Relaxed structures from a DFT study of SiH3(NMe2) adsorbed on fluorinated monoclinic HfO2(-111), with 18.3 F per nm²

They can include metastable forms and reference structures, such as a clean host or a free molecule. Learned potentials proposed many of the starting structures, and made any amorphous part.

A slab (C2F48H9Hf36NO48Si), relaxed in r2SCAN+rVV10 with the first 48 atoms held:
145
Lattice="11.8704 0 0 -4.9449 11.0328 0 0 0 32" pbc="T T F"
F 9.338 1.95 5.002
F 3.736 5.632 5
F -1.868 9.308 5
F 0.893 5.012 5.549
F 6.496 1.331 5.55
F 7.156 8.689 5.55
F 2.478 2.905 5.79
F 8.741 6.584 5.793
F 3.136 10.257 5.793
F -0.059 2.375 5.91
F 6.208 6.051 5.912
F 0.603 9.726 5.913
F 7.902 3.656 6.112
F 2.297 7.333 6.113
F -3.308 11.009 6.113
F 10.588 0.273 6.436
F 4.982 3.952 6.436
F -0.624 7.63 6.437
O 4.238 0.622 6.831
Hf 9.644 2.478 6.787
O -1.368 4.301 6.831
Hf 4.039 6.155 6.787
O 4.898 7.978 6.832
Hf -1.566 9.832 6.787
Hf 6.326 0.195 7.047
Hf 0.721 3.875 7.045
Hf 6.986 7.552 7.046
Hf 3.796 2.488 7.232
Hf -1.809 6.166 7.234
Hf 4.457 9.844 7.234
F 8.348 0.873 7.5
F 2.743 4.551 7.499
F -2.862 8.229 7.502
Hf 0.484 0.349 7.714
Hf 6.749 4.027 7.713
Hf 1.143 7.705 7.713
F 1.806 2.053 7.871
O 5.873 2.157 7.941
F 8.072 5.729 7.873
O 0.267 5.835 7.941
F 2.467 9.407 7.875
O 6.533 9.512 7.942
O -0.677 2.062 8.205
O 5.588 5.74 8.205
O -0.017 9.419 8.206
O 8.494 3.226 8.455
O 2.889 6.904 8.455
O -2.716 10.583 8.455
O 3.811 2.916 9.174
O -1.777 6.603 9.176
O 4.487 10.294 9.181
O 6.611 0.204 9.512
O 0.998 3.884 9.503
O 7.296 7.584 9.52
O 0.227 0.254 9.781
O 6.471 3.928 9.811
O 0.871 7.615 9.824
Hf 5.489 1.986 10.12
Hf -0.121 5.643 10.128
Hf 6.167 9.336 10.121
O -1.429 4.083 10.155
O 4.867 7.765 10.159
O 4.189 0.438 10.282
Hf -0.312 2.311 10.337
Hf 5.977 6.008 10.269
Hf 0.381 9.69 10.321
Hf 8.529 3.479 10.475
Hf 2.932 7.163 10.477
O -1.569 9.071 10.548
Hf -2.693 10.861 10.51
O 9.634 1.672 10.615
O 4.041 5.372 10.553
Hf 8.371 0.076 10.744
Hf 2.758 3.805 10.721
Hf -2.809 7.482 10.717
O 1.743 1.893 11.015
O 8.018 5.517 10.957
O 2.44 9.188 11.009
O 7.244 1.914 11.359
O 1.643 5.597 11.351
O -3.947 9.316 11.402
O 4.442 2.871 11.661
O -1.176 6.448 11.698
O 5.048 10.005 11.68
F -0.209 0.684 12.225
O 6.073 6.413 12.313
O 0.594 10.176 12.332
O -0.221 3.068 12.35
O 8.889 3.74 12.568
O 3.289 7.341 12.555
O 2.486 0.085 12.68
O -3.226 7.312 12.793
O 2.38 3.664 12.873
O 3.158 11.022 12.916
Hf 7.754 5.486 13.038
F 0.783 7.484 12.998
Hf 1.356 1.847 13.08
F 6.393 3.8 13.098
Hf 2.203 9.119 13.118
O -1.354 8.998 13.386
F 5.528 1.456 13.468
Hf 7.669 1.978 13.548
Hf 2.077 5.722 13.544
Hf -3.358 9.343 13.589
Hf 5.268 10.788 13.619
Hf 4.36 3.355 13.67
Hf -1.219 7.099 13.722
F -0.012 5.195 13.777
O 4.102 5.31 13.819
F 6.447 8.776 13.752
O 9.727 1.672 13.86
Hf -1.419 3.508 14.007
Hf 4.951 7.111 13.979
F 4.068 9.082 14.116
Hf -0.601 10.801 14.07
F -2.359 5.451 14.346
F -4.511 11.026 14.274
F 3.126 1.8 14.355
F 0.33 2.536 14.721
F 6.729 6.063 14.673
F 1.036 9.594 14.698
F 8.236 3.513 14.824
F 2.479 7.329 14.769
F -2.92 7.949 15.036
F -2.358 10.385 15.113
F 7.379 1.081 15.196
F 2.038 4.726 15.206
F 5.262 3.248 15.351
F -0.304 7.125 15.408
F 5.231 10.606 15.523
F 4.77 0.391 15.802
F 4.961 7.323 15.855
N -1.485 3.628 16.427
H -0.713 1.643 16.602
H 9.385 1.74 16.56
H 0.637 3.677 16.62
H -0.137 5.266 16.689
H 8.869 5.844 16.713
C 10.292 2.216 16.927
C -0.227 4.221 16.985
H 7.783 3.689 17.221
Si 9.015 4.491 17.277
H 10.278 2.212 18.022
H -0.24 4.161 18.076
H 9.483 4.577 18.679

A slab (C2F48H9Hf36NO48Si), relaxed in r2SCAN+rVV10 with the first 48 atoms held:
145
Lattice="11.8704 0 0 -4.9449 11.0328 0 0 0 32" pbc="T T F"
F 9.338 1.95 5.002
F 3.736 5.632 5
F -1.868 9.308 5
F 0.893 5.012 5.549
F 6.496 1.331 5.55
F 7.156 8.689 5.55
F 2.478 2.905 5.79
F 8.741 6.584 5.793
F 3.136 10.257 5.793
F -0.059 2.375 5.91
F 6.208 6.051 5.912
F 0.603 9.726 5.913
F 7.902 3.656 6.112
F 2.297 7.333 6.113
F -3.308 11.009 6.113
F 10.588 0.273 6.436
F 4.982 3.952 6.436
F -0.624 7.63 6.437
O 4.238 0.622 6.831
Hf 9.644 2.478 6.787
O -1.368 4.301 6.831
Hf 4.039 6.155 6.787
O 4.898 7.978 6.832
Hf -1.566 9.832 6.787
Hf 6.326 0.195 7.047
Hf 0.721 3.875 7.045
Hf 6.986 7.552 7.046
Hf 3.796 2.488 7.232
Hf -1.809 6.166 7.234
Hf 4.457 9.844 7.234
F 8.348 0.873 7.5
F 2.743 4.551 7.499
F -2.862 8.229 7.502
Hf 0.484 0.349 7.714
Hf 6.749 4.027 7.713
Hf 1.143 7.705 7.713
F 1.806 2.053 7.871
O 5.873 2.157 7.941
F 8.072 5.729 7.873
O 0.267 5.835 7.941
F 2.467 9.407 7.875
O 6.533 9.512 7.942
O -0.677 2.062 8.205
O 5.588 5.74 8.205
O -0.017 9.419 8.206
O 8.494 3.226 8.455
O 2.889 6.904 8.455
O -2.716 10.583 8.455
O 3.81 2.911 9.18
O -1.793 6.587 9.175
O 4.474 10.275 9.167
O 6.598 0.205 9.483
O 1.007 3.886 9.504
O 7.264 7.558 9.481
O 0.211 0.254 9.817
O 6.474 3.93 9.819
O 0.876 7.602 9.817
Hf 5.5 1.977 10.11
Hf -0.115 5.659 10.111
Hf 6.167 9.326 10.086
O 4.864 7.777 10.249
O 4.212 0.417 10.281
Hf -0.284 2.322 10.307
O -1.398 4.099 10.264
Hf 5.977 5.993 10.294
Hf 0.365 9.667 10.288
Hf 8.532 3.469 10.514
O 4.024 5.361 10.541
Hf 2.933 7.152 10.495
O -1.584 9.041 10.512
Hf -2.685 10.822 10.509
O 9.643 1.686 10.551
Hf 8.349 0.132 10.708
Hf 2.76 3.785 10.737
Hf -2.849 7.483 10.728
O 1.764 1.844 11
O 8.032 5.527 10.98
O 2.418 9.208 10.982
O 7.253 1.905 11.333
O -3.974 9.255 11.337
O 1.642 5.579 11.367
O 5.081 10.202 11.629
O 4.428 2.839 11.676
O -1.151 6.561 11.658
O 6.018 6.288 12.333
O 0.378 9.859 12.347
O -0.224 2.636 12.358
O 8.897 3.723 12.615
O 3.275 7.395 12.597
O -2.333 11.028 12.589
O 3.026 10.968 12.847
F 0.128 0.086 12.914
O 2.389 3.595 12.904
F 6.431 3.752 12.94
O -3.245 7.309 12.861
Hf 1.488 1.74 13.096
Hf 7.746 5.452 13.065
Hf 2.135 9.117 13.076
F 0.819 7.373 13.152
F 5.556 1.185 13.321
F 6.145 8.599 13.319
F -0.12 5.007 13.431
Hf 2.021 5.587 13.599
Hf 5.079 10.647 13.566
Hf 7.572 1.91 13.745
Hf 4.49 3.28 13.66
Hf -1.221 6.991 13.663
Hf -3.695 9.306 13.716
O 4.066 5.187 13.82
O 9.663 1.502 13.889
Hf 4.866 7.02 14.04
O -1.645 8.89 13.966
Hf -0.748 10.671 14.023
Hf -1.391 3.347 14.054
F 3.313 1.702 14.273
F -2.419 5.481 14.383
F 3.906 9.155 14.368
F 0.367 2.179 14.706
F 6.589 5.81 14.68
F 1.026 9.564 14.691
F 8.392 3.342 14.945
F 2.752 7.02 14.898
F -3.003 10.836 14.87
F 5.938 2.796 15.004
F 6.377 10.261 15.021
F 7.506 0.731 15.238
F 1.619 4.671 15.21
F 7.994 8.165 15.224
F -0.279 6.803 15.324
H 3.723 3.546 15.608
F 4.429 0.09 15.847
F -1.095 3.815 15.862
F 5.153 7.461 15.857
Si 4.072 3.748 17.108
H 5.196 4.703 17.055
H 1.674 6.087 17.351
H 4.397 2.373 17.528
H 0.793 3.75 17.58
H 3.38 6.389 17.73
N 2.773 4.387 17.967
C 2.498 5.817 18.019
H 1.871 2.507 18.249
C 1.612 3.567 18.284
H 2.222 6.101 19.04
H 1.259 3.798 19.294

A slab (C2F48H9Hf36NO48Si), relaxed in r2SCAN+rVV10 with the first 48 atoms held:
145
Lattice="11.8704 0 0 -4.9449 11.0328 0 0 0 32" pbc="T T F"
F 9.338 1.95 5.002
F 3.736 5.632 5
F -1.868 9.308 5
F 0.893 5.012 5.549
F 6.496 1.331 5.55
F 7.156 8.689 5.55
F 2.478 2.905 5.79
F 8.741 6.584 5.793
F 3.136 10.257 5.793
F -0.059 2.375 5.91
F 6.208 6.051 5.912
F 0.603 9.726 5.913
F 7.902 3.656 6.112
F 2.297 7.333 6.113
F -3.308 11.009 6.113
F 10.588 0.273 6.436
F 4.982 3.952 6.436
F -0.624 7.63 6.437
O 4.238 0.622 6.831
Hf 9.644 2.478 6.787
O -1.368 4.301 6.831
Hf 4.039 6.155 6.787
O 4.898 7.978 6.832
Hf -1.566 9.832 6.787
Hf 6.326 0.195 7.047
Hf 0.721 3.875 7.045
Hf 6.986 7.552 7.046
Hf 3.796 2.488 7.232
Hf -1.809 6.166 7.234
Hf 4.457 9.844 7.234
F 8.348 0.873 7.5
F 2.743 4.551 7.499
F -2.862 8.229 7.502
Hf 0.484 0.349 7.714
Hf 6.749 4.027 7.713
Hf 1.143 7.705 7.713
F 1.806 2.053 7.871
O 5.873 2.157 7.941
F 8.072 5.729 7.873
O 0.267 5.835 7.941
F 2.467 9.407 7.875
O 6.533 9.512 7.942
O -0.677 2.062 8.205
O 5.588 5.74 8.205
O -0.017 9.419 8.206
O 8.494 3.226 8.455
O 2.889 6.904 8.455
O -2.716 10.583 8.455
O 3.812 2.909 9.174
O -1.792 6.596 9.167
O 4.471 10.268 9.18
O 6.611 0.209 9.504
O 0.999 3.88 9.48
O 7.258 7.56 9.483
O 0.209 0.252 9.819
O 6.481 3.925 9.818
O 0.871 7.609 9.816
Hf 5.491 1.981 10.111
Hf -0.097 5.649 10.086
Hf 6.159 9.332 10.109
O -1.401 4.1 10.249
O 4.206 0.422 10.264
Hf -0.288 2.316 10.294
Hf 5.97 5.989 10.288
O 4.871 7.772 10.28
Hf 0.376 9.677 10.307
O 9.63 1.685 10.542
Hf 8.537 3.475 10.497
O 4.022 5.362 10.513
Hf 2.921 7.144 10.509
Hf -2.678 10.825 10.514
O -1.568 9.041 10.55
Hf 8.364 0.112 10.737
Hf 2.757 3.805 10.727
Hf -2.861 7.485 10.708
O 1.767 1.849 10.98
O 8.023 5.531 10.983
O 2.425 9.2 10.998
O 1.632 5.578 11.335
O -3.957 9.259 11.334
O 7.248 1.903 11.368
O -1.182 6.526 11.628
O 4.454 2.88 11.658
O 5.084 10.193 11.673
O -0.245 2.615 12.334
O 5.983 6.183 12.348
O 0.436 9.992 12.356
O 2.628 0.041 12.617
O 8.882 3.722 12.597
O 3.272 7.351 12.59
O -3.237 7.291 12.847
F 0.163 0.081 12.919
O 2.361 3.633 12.86
F 0.793 7.442 12.914
O 3.048 10.955 12.904
Hf 1.482 1.775 13.064
F 6.426 3.697 13.144
Hf 7.739 5.441 13.079
Hf 2.15 9.1 13.092
F -0.117 4.923 13.318
F 6.214 8.539 13.313
F 5.492 1.325 13.438
Hf 7.623 1.91 13.613
Hf -1.181 6.969 13.566
Hf 4.388 3.314 13.661
Hf 1.913 5.627 13.72
Hf -3.637 9.269 13.73
Hf 5.152 10.638 13.652
O 9.67 1.511 13.82
O -1.546 8.856 13.889
Hf -1.4 3.344 14.035
O 3.965 5.212 13.966
Hf 4.857 6.996 14.025
Hf -0.729 10.7 14.058
F 3.972 9.062 14.268
F 3.188 1.803 14.381
F -2.356 5.481 14.37
F 0.32 2.115 14.68
F 6.627 5.888 14.694
F 1.028 9.531 14.702
F 8.356 3.35 14.897
F 2.623 7.146 14.879
F -2.816 10.696 14.944
F 0.125 6.581 15.017
F 6.612 10.156 14.981
F 7.244 0.984 15.227
F 1.733 4.479 15.223
F 8.165 8.094 15.233
F 5.34 3.12 15.313
H 4.431 10.89 15.602
F -1.091 3.786 15.848
F 5.111 7.481 15.842
F 4.506 0.131 15.864
Si 9.384 0.181 17.115
H 0.867 0.447 17.105
H 9.14 1.634 17.127
H -0.237 1.763 17.546
H 7.014 9.094 17.482
H 3.351 10.341 17.594
C 0.102 0.764 17.823
N 5.911 10.863 17.857
H 5.431 8.848 18.225
C 6.301 9.504 18.206
H 0.569 0.822 18.812
H 6.767 9.495 19.196

A slab (F48Hf36O48), relaxed in r2SCAN+rVV10 with the first 48 atoms held:
132
Lattice="11.8704 0 0 -4.9449 11.0328 0 0 0 28" pbc="T T F"
F 9.338 1.95 5.002
F 3.736 5.632 5
F -1.868 9.308 5
F 6.496 1.331 5.55
F 0.893 5.012 5.549
F 7.156 8.689 5.55
F 2.478 2.905 5.79
F 8.741 6.584 5.793
F 3.136 10.257 5.793
F -0.059 2.375 5.91
F 6.208 6.051 5.912
F 0.603 9.726 5.913
F 7.902 3.656 6.112
F 2.297 7.333 6.113
F -3.308 11.009 6.113
F 10.588 0.273 6.436
F 4.982 3.952 6.436
F -0.624 7.63 6.437
O 4.238 0.622 6.831
Hf 9.644 2.478 6.787
O -1.368 4.301 6.831
Hf 4.039 6.155 6.787
O 4.898 7.978 6.832
Hf -1.566 9.832 6.787
Hf 6.326 0.195 7.047
Hf 0.721 3.875 7.045
Hf 6.986 7.552 7.046
Hf 3.796 2.488 7.232
Hf -1.809 6.166 7.234
Hf 4.457 9.844 7.234
F 8.348 0.873 7.5
F 2.743 4.551 7.499
F -2.862 8.229 7.502
Hf 0.484 0.349 7.714
Hf 6.749 4.027 7.713
Hf 1.143 7.705 7.713
F 1.806 2.053 7.871
O 5.873 2.157 7.941
F 8.072 5.729 7.873
O 0.267 5.835 7.941
F 2.467 9.407 7.875
O 6.533 9.512 7.942
O -0.677 2.062 8.205
O 5.588 5.74 8.205
O -0.017 9.419 8.206
O 8.494 3.226 8.455
O 2.889 6.904 8.455
O -2.716 10.583 8.455
O 3.808 2.906 9.184
O -1.777 6.606 9.176
O 4.486 10.297 9.179
O 6.613 0.21 9.524
O 1 3.879 9.503
O 7.292 7.587 9.516
O 0.233 0.257 9.776
O 6.47 3.926 9.809
O 0.868 7.61 9.829
Hf 5.493 1.991 10.136
Hf -0.123 5.641 10.136
Hf 6.163 9.335 10.116
O -1.436 4.086 10.153
O 4.864 7.765 10.167
O 4.194 0.441 10.306
Hf -0.303 2.301 10.3
Hf 5.966 6.011 10.265
Hf 0.386 9.69 10.325
Hf 8.521 3.477 10.466
O 4.031 5.367 10.537
Hf 2.925 7.154 10.486
O -1.567 9.074 10.546
Hf -2.689 10.859 10.515
O 9.637 1.679 10.59
Hf 2.761 3.8 10.741
Hf -2.806 7.487 10.715
Hf 8.374 0.084 10.755
O 7.999 5.531 10.948
O 1.755 1.888 11.037
O 2.444 9.184 11.004
O 7.252 1.923 11.381
O 1.637 5.58 11.363
O -3.946 9.316 11.401
O 4.477 2.907 11.686
O -1.19 6.446 11.708
O 5.047 10.012 11.67
F -0.164 0.667 12.217
O -0.209 3.076 12.278
O 6.021 6.372 12.328
O 0.59 10.147 12.336
O 8.846 3.78 12.563
O 3.283 7.326 12.559
O 2.487 0.078 12.697
O -3.244 7.319 12.792
O 2.376 3.644 12.905
O 3.136 10.996 12.924
Hf 7.723 5.53 13.022
Hf 1.358 1.825 13.104
F 0.792 7.455 13.05
Hf 2.21 9.107 13.112
F 6.457 3.761 13.307
O -1.354 8.974 13.388
F 5.519 1.432 13.481
O 9.764 1.641 13.634
Hf 7.705 1.935 13.612
Hf 2.058 5.699 13.584
Hf -3.352 9.333 13.601
Hf 5.29 10.759 13.616
Hf 4.364 3.325 13.716
F -0.05 5.171 13.715
Hf -1.417 3.503 13.811
Hf -1.233 7.077 13.762
F 6.449 8.762 13.765
O 4.078 5.276 13.892
Hf 4.912 7.088 14.044
F 4.078 9.076 14.125
Hf -0.589 10.77 14.088
F -4.512 11.016 14.292
F 3.104 1.778 14.378
F -2.383 5.415 14.379
F 0.212 2.553 14.719
F 6.723 6.075 14.683
F 1.043 9.554 14.701
F 2.585 7.284 14.799
F 8.606 3.282 14.973
F -2.893 7.916 15.038
F -2.356 10.358 15.121
F 7.354 1.025 15.217
F 1.88 4.741 15.239
F 5.176 3.184 15.43
F -0.263 7.058 15.404
F 5.14 10.744 15.512
F 4.775 0.351 15.816
F 5.008 7.377 15.9
